Relaxed point defects in Bi2Ti4O11 (C2/c)

Each is one defect in a periodic cell, named by the atoms that it adds and removes. Nearby atoms may have rearranged, and its site needn't be the most stable one. Unless it was free, the lattice is the bulk crystal's, which may come from another functional.

Sb in place of one Ti atom (Bi12O66SbTi23, charge -1), loosely relaxed in r2SCAN:
102
Lattice="7.335 -5.7071 0.0082 7.335 5.7071 0.0082 -0.8029 0 14.9821" pbc="T T T"
Sb 2.081 0.973 0.168
Ti 9.564 -0.906 0.315
Ti 9.545 2.838 0.261
O 2.095 -1.036 0.64
O 9.323 0.95 0.559
O 6.756 -3.036 0.972
O 9.81 -2.704 0.961
O 6.663 4.859 1.046
O 6.495 0.933 1.193
O 4.035 -2.903 1.273
O 11.363 -0.682 1.255
O 3.9 0.82 1.25
O 8.381 -0.942 1.976
O 8.424 2.822 1.996
Ti 8.028 0.94 2.185
Ti 8.033 4.697 2.218
Ti 8.023 -2.845 2.261
Bi 4.297 2.78 2.505
O 1.088 0.93 2.567
Bi 4.577 -1.028 2.758
Bi 11.945 0.868 2.82
O 2.507 -1.056 3.425
O 9.858 0.946 3.397
O 9.722 -2.8 3.57
O 6.923 -2.611 3.685
O 7.14 0.941 3.815
O 7.037 4.536 3.754
O 4.324 0.961 4.034
O 4.36 -2.845 4.19
O 11.706 -0.982 4.157
Bi 2.225 0.858 4.656
Bi 9.643 2.762 4.832
Bi 9.693 -0.998 4.93
Ti 6.186 -2.835 5.4
Ti 6.215 0.957 5.4
Ti 6.184 4.71 5.376
O 5.824 -4.759 5.457
O 5.777 -0.922 5.569
O 5.81 2.825 5.623
O 10.327 1.016 6.247
O 7.756 -2.857 6.297
O 10.351 -2.757 6.278
O 3.003 -1.04 6.255
O 7.688 0.928 6.449
O 7.708 4.744 6.369
O 4.93 -2.847 6.975
O 12.195 -0.952 6.961
O 4.824 0.95 7.01
Ti 4.714 -0.926 7.249
Ti 12.107 0.965 7.215
Ti 4.727 2.868 7.267
Ti 9.036 -2.885 7.713
Ti 1.698 -0.972 7.683
Ti 9.039 0.938 7.752
O 1.617 0.929 7.939
O 8.896 -0.967 7.99
O 8.887 2.828 8.004
O 6.198 -4.794 8.334
O 6.031 -0.952 8.658
O 10.844 0.888 8.733
O 6.029 2.845 8.663
O 3.436 -1.015 8.762
O 3.419 2.808 8.758
O 7.937 -2.875 9.382
O 7.995 0.935 9.439
O 7.974 4.735 9.409
Ti 7.562 -4.771 9.532
Ti 7.582 -0.962 9.588
Ti 7.584 2.856 9.592
Bi 4.185 -2.56 10.217
Bi 11.515 -0.684 10.174
Bi 4.129 1.179 10.164
O 9.455 -0.95 10.828
O 2.033 0.98 10.8
O 9.453 2.883 10.833
O 6.375 -4.911 10.9
O 6.811 -1.022 11.283
O 6.785 2.725 11.276
O 4.064 -0.862 11.621
O 11.277 0.964 11.624
O 4.057 2.799 11.666
Bi 1.927 -0.667 12.248
Bi 9.339 -2.564 12.305
Bi 9.252 1.228 12.273
Ti 5.809 -4.782 12.71
Ti 5.943 -1.009 12.917
Ti 5.899 2.829 12.896
O 5.485 -2.88 12.961
O 5.458 4.697 12.997
O 7.525 -4.891 13.181
O 5.6 0.899 13.154
O 2.745 0.854 13.702
O 10.037 -1.012 13.774
O 10.033 2.716 13.77
O 7.423 2.882 13.898
O 7.451 -1.174 13.955
O 12 0.921 14.382
O 4.626 -1.028 14.512
O 4.577 2.824 14.55
Ti 4.487 -2.918 14.774
Ti 11.826 -0.941 14.754
Ti 4.493 0.895 14.776

Sb in place of one Ti atom (Bi12O66SbTi23, atomic moments summing to 0.9 μB), loosely relaxed in r2SCAN:
102
Lattice="7.335 -5.7071 0.0082 7.335 5.7071 0.0082 -0.8029 0 14.9821" pbc="T T T"
Ti 9.465 -0.913 0.264
Ti 2.147 0.993 0.255
Ti 9.458 2.889 0.262
O 9.356 -2.834 0.513
O 2.016 -0.933 0.5
O 9.336 0.973 0.498
O 6.502 -2.846 1.114
O 6.49 0.961 1.126
O 6.498 4.78 1.112
O 3.883 -2.812 1.242
O 11.215 -0.886 1.257
O 3.891 1.003 1.257
O 8.41 -4.741 1.937
O 8.394 -0.937 1.925
O 8.392 2.87 1.922
Ti 8.013 -2.849 2.122
Ti 8.003 0.961 2.114
Ti 8.011 4.767 2.12
Bi 4.554 -1.191 2.69
Bi 11.909 0.723 2.682
Bi 4.569 2.614 2.673
O 9.852 -2.862 3.346
O 2.503 -0.977 3.338
O 9.849 0.925 3.345
O 7.133 -2.79 3.742
O 7.149 1.042 3.747
O 7.121 4.86 3.733
O 4.427 -2.894 4.133
O 11.767 -0.955 4.148
O 4.424 0.923 4.116
Bi 9.717 -1.155 4.807
Bi 2.365 0.724 4.775
Bi 9.719 2.581 4.829
Ti 6.253 -2.851 5.383
Ti 6.255 0.953 5.379
Ti 6.25 4.756 5.378
O 5.865 -0.945 5.535
O 5.863 2.863 5.543
O 5.886 -4.747 5.597
O 10.388 -2.814 6.213
O 3.058 -0.878 6.207
O 10.384 0.972 6.241
O 7.783 4.732 6.341
O 7.767 -2.826 6.373
O 7.756 0.946 6.39
O 4.925 0.962 6.943
O 4.914 -2.837 6.966
O 12.268 -0.945 6.995
Ti 4.813 -0.914 7.236
Ti 4.805 2.878 7.241
Ti 12.126 0.984 7.261
Ti 9.092 -2.821 7.696
Ti 1.761 -1.031 7.668
Ti 9.02 0.922 7.777
O 9.021 -0.98 8.016
O 1.541 0.932 8.005
O 9 2.846 7.991
O 6.117 -0.94 8.567
O 6.094 2.804 8.588
O 6.022 -4.754 8.674
O 3.495 -0.97 8.73
O 3.491 2.75 8.725
O 10.798 0.931 8.77
O 7.967 4.727 9.381
O 7.998 -2.862 9.451
O 7.995 0.946 9.49
Sb 7.705 -4.778 9.635
Ti 7.616 -0.935 9.599
Ti 7.607 2.824 9.596
Bi 4.151 -2.587 10.163
Bi 11.513 -0.629 10.184
Bi 4.18 1.212 10.184
O 2.059 0.924 10.811
O 9.442 -0.898 10.867
O 9.428 2.904 10.85
O 6.699 -1.02 11.223
O 6.699 2.784 11.226
O 6.687 -4.91 11.263
O 11.342 1.013 11.645
O 4.002 2.856 11.647
O 4.008 -0.92 11.653
Bi 9.311 -2.544 12.341
Bi 9.284 1.201 12.302
Bi 1.988 -0.796 12.405
Ti 5.852 -4.748 12.915
Ti 5.868 -0.949 12.867
Ti 5.855 2.86 12.864
O 5.482 -2.859 13.062
O 5.485 0.95 13.063
O 5.451 4.753 13.072
O 9.989 -0.975 13.733
O 2.656 0.891 13.738
O 9.983 2.86 13.714
O 7.402 -0.965 13.845
O 7.386 2.87 13.849
O 7.374 -4.751 13.886
O 4.531 -0.958 14.478
O 11.848 0.953 14.48
O 4.515 2.847 14.484
Ti 4.409 -2.864 14.741
Ti 11.741 -0.977 14.748
Ti 4.408 0.932 14.726

As in place of one O atom (AsBi12O65Ti24, charge -1), loosely relaxed in r2SCAN:
102
Lattice="7.335 -5.7071 0.0082 7.335 5.7071 0.0082 -0.8029 0 14.9821" pbc="T T T"
Ti 2.166 0.958 0.246
Ti 9.53 -0.915 0.316
Ti 9.529 2.843 0.319
O 9.398 -2.824 0.532
O 2.042 -0.939 0.521
O 9.395 0.969 0.665
O 6.539 -2.74 1.117
O 6.554 0.987 1.06
O 6.546 4.659 1.125
O 3.941 -2.745 1.299
O 11.282 -0.954 1.342
O 3.934 0.994 1.274
O 8.372 -4.74 1.894
O 8.433 -0.934 2.004
O 8.462 2.865 2.032
Ti 8.023 -2.842 2.129
Ti 8.012 0.954 2.146
Ti 8.028 4.76 2.146
Bi 4.562 -1.12 2.74
Bi 4.554 2.671 2.705
Bi 11.892 0.74 2.804
O 9.819 -2.881 3.357
O 2.493 -0.931 3.364
O 9.829 0.919 3.412
O 7.075 -2.788 3.718
O 7.068 1.029 3.739
O 7.066 4.849 3.722
O 4.358 -2.863 4.141
O 11.703 -0.994 4.168
O 4.375 0.955 4.161
Bi 9.628 -1.184 4.8
Bi 2.334 0.784 4.85
Bi 9.623 2.688 4.764
Ti 6.216 -2.823 5.378
Ti 6.187 0.959 5.382
Ti 6.217 4.732 5.388
O 5.806 -4.743 5.504
O 5.798 -0.932 5.552
O 5.824 2.86 5.574
O 10.345 -2.851 6.186
O 3.016 -0.884 6.204
O 10.276 1.021 6.196
O 7.761 -2.759 6.286
O 7.76 4.705 6.299
O 7.696 0.95 6.361
O 4.907 -2.831 6.955
O 12.217 -0.94 6.958
O 4.86 0.969 6.995
Ti 11.984 0.967 7.126
Ti 4.742 -0.929 7.298
Ti 4.741 2.853 7.301
Ti 9.037 -2.868 7.701
Ti 1.707 -0.969 7.693
Ti 8.972 0.942 7.749
O 1.483 0.955 7.82
O 8.84 -0.939 7.976
O 8.822 2.847 7.977
O 5.876 -4.748 8.527
O 10.732 -2.678 8.663
O 3.405 -1.149 8.667
O 5.992 -0.859 8.718
O 10.707 0.947 8.692
O 5.989 2.804 8.725
O 7.803 -2.852 9.253
O 7.825 4.767 9.271
Ti 7.39 -4.753 9.446
O 7.953 0.957 9.436
Ti 7.619 -0.98 9.607
Ti 7.617 2.891 9.611
Bi 4.129 -2.845 10.104
Bi 11.455 -0.905 10.101
As 2.275 0.985 10.642
Bi 4.885 0.967 10.575
O 9.437 -1.033 10.831
O 9.446 2.932 10.831
O 6.642 -4.763 11.146
O 6.834 -0.951 11.301
O 6.85 2.849 11.312
O 4.233 -1.105 11.633
O 11.349 0.943 11.635
O 4.252 3.037 11.626
Bi 9.327 0.974 12.346
Bi 9.516 -2.797 12.418
Bi 2.151 -0.976 12.421
Ti 5.944 -4.748 12.855
Ti 5.93 -1.019 12.932
O 5.445 0.96 12.924
Ti 5.929 2.937 12.931
O 5.571 -2.878 13.127
O 5.595 4.796 13.148
O 7.517 -4.727 13.762
O 2.714 0.927 13.793
O 10.046 -0.628 13.859
O 10.039 2.542 13.85
O 7.404 -0.866 13.972
O 7.394 2.793 13.987
O 4.513 -0.956 14.415
O 4.48 2.876 14.4
O 12.08 0.957 14.604
Ti 4.419 0.947 14.729
Ti 4.433 -2.895 14.782
Ti 11.777 -0.909 14.794

As in place of one O atom (AsBi12O65Ti24, charge +1), loosely relaxed in r2SCAN:
102
Lattice="7.335 -5.7071 0.0082 7.335 5.7071 0.0082 -0.8029 0 14.9821" pbc="T T T"
Ti 2.163 0.961 0.244
Ti 9.538 -0.929 0.333
Ti 9.484 2.865 0.336
O 2.012 -0.919 0.53
O 9.461 -2.816 0.593
O 9.407 0.989 0.611
O 6.589 -2.791 1.047
O 6.554 1.027 1.038
O 6.508 4.762 1.15
O 3.941 0.968 1.246
O 3.943 -2.766 1.265
O 11.268 -0.913 1.337
O 8.417 -4.731 1.947
O 8.401 -0.92 1.974
O 8.444 2.883 2.01
Ti 8.038 -2.842 2.143
Ti 7.997 0.962 2.123
Ti 8.012 4.789 2.14
Bi 4.549 -1.121 2.73
Bi 4.504 2.671 2.673
Bi 11.898 0.726 2.754
O 9.796 -2.847 3.401
O 2.488 -0.949 3.377
O 9.825 0.904 3.399
O 7.003 -2.81 3.675
O 7.057 1.056 3.729
O 7.075 4.835 3.749
O 4.347 -2.871 4.155
O 11.734 -0.988 4.181
O 4.368 0.971 4.151
Bi 9.663 -1.115 4.833
Bi 2.324 0.751 4.815
Bi 9.611 2.654 4.76
Ti 6.137 -2.835 5.322
Ti 6.19 0.923 5.369
Ti 6.206 4.745 5.382
O 5.745 -0.94 5.529
O 5.834 -4.756 5.57
O 5.807 2.838 5.671
O 7.737 -2.677 6.207
O 3.013 -0.873 6.216
O 10.302 1.008 6.216
O 10.35 -2.79 6.325
O 7.71 0.87 6.339
O 7.745 4.65 6.297
O 4.967 -2.845 6.998
O 12.18 -0.955 7.034
O 4.864 0.95 7.028
Ti 12.009 0.944 7.193
Ti 4.729 -0.961 7.304
Ti 4.756 2.813 7.269
Ti 8.89 -2.889 7.604
Ti 1.69 -0.98 7.668
O 1.363 0.931 7.719
Ti 8.969 0.95 7.75
O 8.714 2.836 7.941
O 8.897 -0.952 8.043
O 3.386 -1.271 8.631
O 5.864 -4.815 8.657
O 10.693 1.077 8.702
O 5.95 -0.805 8.791
O 5.901 2.842 8.805
O 3.166 2.719 8.908
O 7.733 -2.864 9.246
O 7.921 0.957 9.432
O 7.958 4.768 9.389
Ti 7.427 -4.799 9.519
Ti 7.664 -1.019 9.618
Ti 7.597 2.883 9.602
Bi 4.176 -2.882 10.054
Bi 11.462 -0.938 10.123
As 2.618 1.404 10.121
Bi 5.182 0.812 10.524
O 9.493 2.837 10.826
O 9.402 -0.981 10.853
O 6.847 -4.794 11.254
O 6.817 -0.918 11.306
O 6.893 2.845 11.329
O 4.143 -1 11.577
O 11.419 0.833 11.608
O 4.294 3.215 11.7
Bi 9.365 0.845 12.297
Bi 9.582 -2.855 12.437
Bi 2.143 -1.19 12.362
Ti 5.935 -4.727 12.88
O 5.475 0.978 12.949
Ti 5.925 2.94 12.922
Ti 5.944 -1.013 12.98
O 5.505 -2.852 13.054
O 5.683 4.826 13.246
O 2.682 0.863 13.71
O 10.003 2.898 13.717
O 10.042 -0.74 13.823
O 7.427 -4.603 13.9
O 7.434 -0.915 13.954
O 7.4 2.838 13.986
O 4.457 2.885 14.401
O 4.586 -0.928 14.451
O 11.905 1 14.51
Ti 4.411 0.956 14.714
Ti 4.447 -2.86 14.785
Ti 11.779 -0.906 14.765

As in place of one O atom (AsBi12O65Ti24, charge +3), loosely relaxed in r2SCAN:
102
Lattice="7.335 -5.7071 0.0082 7.335 5.7071 0.0082 -0.8029 0 14.9821" pbc="T T T"
Ti 2.131 0.95 0.267
Ti 9.505 -0.92 0.37
Ti 9.508 2.87 0.373
O 9.414 -2.846 0.549
O 2.043 -0.944 0.545
O 9.337 0.971 0.517
O 6.551 -2.826 1.061
O 6.492 0.965 1.082
O 6.515 4.751 1.102
O 3.919 -2.83 1.249
O 11.251 -0.887 1.277
O 3.907 0.939 1.255
O 8.391 -4.749 1.959
O 8.404 -0.938 1.975
O 8.422 2.859 1.984
Ti 8.018 -2.867 2.143
Ti 7.952 0.952 2.117
Ti 7.995 4.772 2.149
Bi 4.537 -1.114 2.669
Bi 4.535 2.624 2.667
Bi 11.925 0.72 2.751
O 9.812 -2.873 3.363
O 2.49 -0.966 3.355
O 9.849 0.902 3.377
O 7.042 -2.78 3.705
O 7.086 1.053 3.747
O 7.103 4.812 3.767
O 4.37 -2.852 4.145
O 11.744 -1.016 4.149
O 4.405 0.941 4.139
Bi 9.632 2.646 4.735
Bi 9.684 -1.146 4.764
Bi 2.341 0.736 4.791
Ti 6.118 -2.844 5.314
Ti 6.198 0.937 5.378
Ti 6.23 4.762 5.411
O 13.08 0.948 5.534
O 5.826 -0.951 5.591
O 5.857 2.863 5.661
O 3.025 -0.865 6.245
O 7.71 -2.927 6.264
O 10.356 -2.807 6.285
O 10.304 1.057 6.258
O 7.713 0.937 6.367
O 7.739 4.844 6.398
O 4.958 -2.849 7.035
O 12.205 -0.949 7.031
O 4.869 0.966 7.01
Ti 12.005 0.967 7.187
Ti 4.763 -0.938 7.301
Ti 4.784 2.85 7.26
Ti 8.928 -2.854 7.579
Ti 1.748 -0.947 7.713
Ti 8.957 0.97 7.741
O 8.827 -0.951 7.976
O 8.781 2.869 7.997
O 1.6 0.968 8.073
O 5.908 -4.843 8.673
O 3.429 -1.194 8.681
O 10.603 -2.748 8.841
O 5.995 -0.793 8.78
O 10.711 0.905 8.751
O 5.972 2.797 8.757
O 7.78 -2.853 9.272
Ti 7.439 -4.756 9.526
O 0.669 -0.907 9.472
O 7.939 0.965 9.462
Ti 7.782 -1.038 9.645
Ti 7.634 2.946 9.617
Bi 4.182 -2.722 10.123
Bi 11.464 -0.72 10.121
As 2.969 1.73 10.133
Bi 5.452 0.779 10.344
O 9.39 -0.932 10.854
O 9.452 2.864 10.879
O 6.851 -4.747 11.268
O 6.8 -1.022 11.295
O 6.756 2.796 11.285
O 3.802 2.746 11.508
O 4.117 -0.96 11.566
O 11.375 0.947 11.618
Bi 9.351 1.043 12.333
Bi 2.142 -1.091 12.426
Bi 9.225 -2.66 12.584
Ti 5.898 -4.779 12.856
Ti 5.922 -1.017 12.974
O 5.545 0.936 13.04
Ti 5.962 2.868 12.972
O 5.465 4.739 13.026
O 5.502 -2.886 13.069
O 2.628 0.977 13.717
O 10.003 2.882 13.697
O 9.996 -0.948 13.751
O 7.345 -4.761 13.936
O 7.442 -1.031 13.915
O 7.451 2.916 13.907
O 4.51 -0.958 14.423
O 4.527 2.845 14.426
O 11.828 0.939 14.456
Ti 11.762 -0.956 14.741
Ti 4.373 0.935 14.689
Ti 4.452 -2.906 14.753

As in place of one O atom (AsBi12O65Ti24, atomic moments summing to 0.7 μB), relaxed in r2SCAN:
102
Lattice="7.335 -5.7071 0.0082 7.335 5.7071 0.0082 -0.8029 0 14.9821" pbc="T T T"
Ti 2.152 0.957 0.233
Ti 9.513 -0.928 0.348
Ti 9.526 2.845 0.32
O 9.403 -2.84 0.529
O 2.055 -0.951 0.523
O 9.387 0.953 0.622
O 6.543 -2.788 1.107
O 6.555 0.965 1.05
O 6.555 4.654 1.122
O 3.939 -2.773 1.3
O 11.276 -0.917 1.304
O 3.933 0.98 1.262
O 8.383 -4.751 1.903
O 8.427 -0.949 1.992
O 8.463 2.853 2.023
Ti 8.018 -2.865 2.144
Ti 8.006 0.952 2.139
Ti 8.044 4.756 2.157
Bi 4.554 -1.128 2.738
Bi 4.551 2.651 2.712
Bi 11.898 0.758 2.801
O 9.815 -2.882 3.357
O 2.492 -0.937 3.365
O 9.828 0.913 3.403
O 7.066 -2.785 3.719
O 7.063 1.023 3.729
O 7.085 4.842 3.73
O 4.354 -2.863 4.148
O 11.712 -1 4.149
O 4.377 0.954 4.16
Bi 9.649 -1.183 4.799
Bi 2.332 0.788 4.849
Bi 9.614 2.675 4.755
Ti 6.214 -2.818 5.39
Ti 6.193 0.961 5.385
Ti 6.214 4.738 5.388
O 5.794 -4.737 5.501
O 5.802 -0.929 5.571
O 5.831 2.865 5.573
O 10.344 -2.866 6.189
O 3.014 -0.87 6.226
O 10.279 1.043 6.203
O 7.765 -2.788 6.291
O 7.744 4.743 6.333
O 7.709 0.967 6.353
O 12.199 -0.935 6.935
O 4.92 -2.825 6.988
O 4.875 0.978 7.003
Ti 11.982 0.969 7.124
Ti 4.734 -0.919 7.305
Ti 4.741 2.861 7.296
Ti 9.042 -2.848 7.703
Ti 1.706 -0.953 7.703
Ti 8.971 0.957 7.753
O 1.505 0.972 7.885
O 8.813 -0.93 7.97
O 8.825 2.864 7.992
O 5.883 -4.787 8.536
O 10.736 -2.636 8.657
O 3.401 -1.122 8.694
O 10.708 0.919 8.696
O 6.003 2.85 8.717
O 5.973 -0.829 8.751
O 7.793 -2.835 9.269
O 7.884 4.798 9.347
O 7.953 0.971 9.438
Ti 7.379 -4.718 9.467
Ti 7.615 -0.966 9.603
Ti 7.617 2.915 9.613
Bi 4.137 -2.828 10.108
Bi 11.471 -0.893 10.085
Bi 4.992 0.932 10.585
As 2.341 0.958 10.589
O 9.437 -1.01 10.825
O 9.446 2.908 10.854
O 6.648 -4.737 11.162
O 6.834 -0.914 11.305
O 6.819 2.8 11.303
O 4.246 -1.12 11.635
O 11.35 0.959 11.631
O 4.194 3.024 11.645
Bi 9.318 1.075 12.308
Bi 9.507 -2.594 12.444
Bi 2.171 -0.916 12.45
Ti 5.919 -4.762 12.857
Ti 5.934 -1.035 12.947
O 5.45 0.943 12.928
Ti 5.925 2.924 12.941
O 5.572 -2.892 13.14
O 5.581 4.778 13.13
O 7.477 -4.769 13.795
O 10.034 -0.834 13.767
O 2.7 0.953 13.763
O 10.034 2.577 13.834
O 7.424 -0.922 13.958
O 7.407 2.801 13.964
O 4.504 -0.966 14.413
O 4.511 2.853 14.418
O 12 0.929 14.567
Ti 4.406 0.94 14.733
Ti 4.433 -2.905 14.784
Ti 11.794 -0.933 14.808

As in place of one O atom (AsBi12O65Ti24, charge +2, atomic moments summing to 0.7 μB), loosely relaxed in r2SCAN:
102
Lattice="7.335 -5.7071 0.0082 7.335 5.7071 0.0082 -0.8029 0 14.9821" pbc="T T T"
Ti 2.148 0.955 0.248
Ti 9.472 2.863 0.329
Ti 9.515 -0.936 0.351
O 2.016 -0.93 0.522
O 9.459 -2.833 0.585
O 9.373 0.975 0.552
O 6.575 -2.82 1.045
O 6.526 0.993 1.062
O 6.505 4.772 1.144
O 3.924 -2.79 1.247
O 11.255 -0.882 1.302
O 3.927 0.935 1.25
O 8.41 -4.74 1.954
O 8.401 -0.933 1.972
O 8.434 2.871 1.995
Ti 8.028 -2.858 2.142
Ti 7.981 0.958 2.115
Ti 8.012 4.78 2.141
Bi 4.543 -1.109 2.68
Bi 11.915 0.731 2.743
Bi 4.508 2.65 2.655
O 9.801 -2.86 3.386
O 2.494 -0.949 3.361
O 9.84 0.903 3.381
O 7.015 -2.797 3.683
O 7.081 1.051 3.737
O 7.101 4.816 3.76
O 4.353 -2.856 4.142
O 4.391 0.967 4.139
O 11.742 -1.002 4.153
Bi 9.62 2.652 4.735
Bi 9.679 -1.115 4.786
Bi 2.339 0.748 4.8
Ti 6.11 -2.841 5.309
Ti 6.201 0.93 5.371
Ti 6.213 4.763 5.385
O 13.108 0.953 5.539
O 5.784 -0.943 5.562
O 5.845 2.856 5.669
O 7.718 -2.815 6.228
O 3.02 -0.865 6.228
O 10.298 1.029 6.221
O 10.357 -2.787 6.306
O 7.713 0.896 6.35
O 7.732 4.779 6.35
O 4.968 -2.843 7.015
O 12.182 -0.947 7.029
O 4.867 0.962 7.023
Ti 11.992 0.952 7.19
Ti 4.746 -0.95 7.305
Ti 4.779 2.834 7.254
Ti 8.905 -2.842 7.576
Ti 1.718 -0.973 7.678
Ti 8.968 0.97 7.749
O 1.494 0.951 7.906
O 8.718 2.856 7.945
O 8.871 -0.948 8.01
O 5.895 -4.827 8.65
O 3.406 -1.263 8.649
O 10.701 1.045 8.71
O 5.965 -0.785 8.803
O 5.929 2.838 8.791
O 3.217 2.814 8.872
O 7.764 -2.856 9.264
O 7.932 0.967 9.444
O 8.007 4.789 9.445
Ti 7.423 -4.777 9.519
Ti 7.723 -1.03 9.638
Ti 7.613 2.919 9.612
As 2.789 1.455 10.011
Bi 4.174 -2.839 10.076
Bi 11.488 -0.903 10.159
Bi 5.318 0.801 10.449
O 9.404 -0.971 10.842
O 9.483 2.828 10.85
O 6.85 -4.762 11.261
O 6.817 -0.945 11.303
O 6.841 2.831 11.31
O 4.134 -0.971 11.549
O 11.406 0.854 11.614
O 4.174 3.124 11.699
Bi 9.372 0.936 12.312
Bi 2.147 -1.144 12.359
Bi 9.485 -2.745 12.496
Ti 5.92 -4.736 12.869
Ti 5.909 2.917 12.929
O 5.482 -2.862 13.049
Ti 5.932 -1.015 12.984
O 5.501 0.96 12.99
O 5.615 4.804 13.182
O 2.667 0.927 13.708
O 9.993 2.889 13.697
O 10.02 -0.879 13.765
O 7.385 -4.648 13.925
O 7.426 -0.982 13.946
O 7.399 2.863 13.952
O 4.545 -0.944 14.438
O 4.491 2.87 14.438
O 11.841 0.975 14.479
Ti 4.402 0.948 14.7
Ti 4.441 -2.878 14.775
Ti 11.778 -0.922 14.764

Zn in place of one Bi atom (Bi11O66Ti24Zn, charge -1), loosely relaxed in r2SCAN:
102
Lattice="7.335 -5.7071 0.0082 7.335 5.7071 0.0082 -0.8029 0 14.9821" pbc="T T T"
Ti 2.123 0.981 0.244
Ti 9.493 -0.916 0.257
Ti 9.476 2.893 0.255
O 9.375 -2.841 0.519
O 2.05 -0.942 0.495
O 9.308 0.959 0.473
O 6.532 -2.858 1.112
O 6.543 4.777 1.111
O 3.889 -2.874 1.236
O 6.456 0.928 1.181
O 11.233 -0.83 1.255
O 3.868 0.978 1.261
O 8.386 -4.753 1.903
O 8.415 -0.937 1.923
O 8.347 2.853 1.856
Ti 8.042 -2.858 2.149
Ti 8.022 0.955 2.112
Ti 8.073 4.774 2.199
Bi 4.485 -1.066 2.711
Bi 11.877 0.778 2.729
Bi 4.516 2.598 2.694
O 9.817 -2.848 3.331
O 2.448 -1.122 3.307
O 9.844 1.01 3.34
O 7.132 -2.732 3.757
O 7.229 1.035 3.789
O 7.093 4.719 3.75
O 4.513 0.895 4.071
O 4.422 -2.827 4.174
O 11.733 -0.962 4.163
Bi 9.695 -1.244 4.799
Bi 9.675 2.797 4.769
Ti 6.234 -2.841 5.365
Ti 6.289 0.95 5.363
Ti 6.217 4.745 5.369
Zn 3.174 0.925 5.48
O 5.843 -4.75 5.563
O 5.85 -0.936 5.582
O 5.822 2.842 5.561
O 10.33 -2.928 6.196
O 2.992 -0.879 6.249
O 10.364 1.027 6.286
O 7.72 -2.819 6.416
O 7.671 4.693 6.447
O 7.724 0.945 6.456
O 4.831 0.954 6.928
O 4.911 -2.838 7.005
O 12.18 -0.957 6.983
Ti 12.094 0.977 7.242
Ti 4.806 -0.956 7.3
Ti 4.816 2.889 7.293
Ti 9.01 -2.882 7.749
Ti 1.692 -0.971 7.692
Ti 9.081 0.94 7.73
O 8.962 -0.971 8.021
O 1.583 0.929 8.018
O 8.95 2.842 8.039
O 6.078 -4.787 8.59
O 6.108 -0.904 8.6
O 6.11 2.809 8.58
O 3.47 2.796 8.728
O 3.478 -1.006 8.763
O 10.82 0.911 8.789
O 7.957 -2.865 9.411
O 7.972 4.738 9.435
O 8.013 0.941 9.46
Ti 7.577 -4.775 9.601
Ti 7.631 -0.937 9.63
Ti 7.631 2.849 9.629
Bi 4.14 -2.602 10.205
Bi 11.483 -0.685 10.207
Bi 4.127 1.191 10.198
O 2.077 0.977 10.849
O 9.427 -0.948 10.855
O 9.42 2.888 10.874
O 6.686 -4.85 11.226
O 6.708 -1.032 11.229
O 6.693 2.771 11.22
O 4.006 -0.905 11.649
O 11.335 0.979 11.659
O 4.009 2.864 11.66
Bi 1.953 -0.695 12.329
Bi 9.298 -2.598 12.351
Bi 9.29 1.214 12.355
Ti 5.849 -4.752 12.879
Ti 5.865 -0.962 12.891
Ti 5.858 2.862 12.885
O 5.472 -2.861 13.047
O 5.492 0.94 13.09
O 5.478 4.747 13.065
O 10 -1.003 13.745
O 2.666 0.912 13.737
O 9.998 2.82 13.72
O 7.397 -4.759 13.838
O 7.397 -0.982 13.847
O 7.409 2.856 13.816
O 4.537 -0.967 14.48
O 11.879 0.945 14.469
O 4.55 2.839 14.501
Ti 4.416 -2.879 14.778
Ti 11.789 -0.963 14.807
Ti 4.414 0.927 14.75
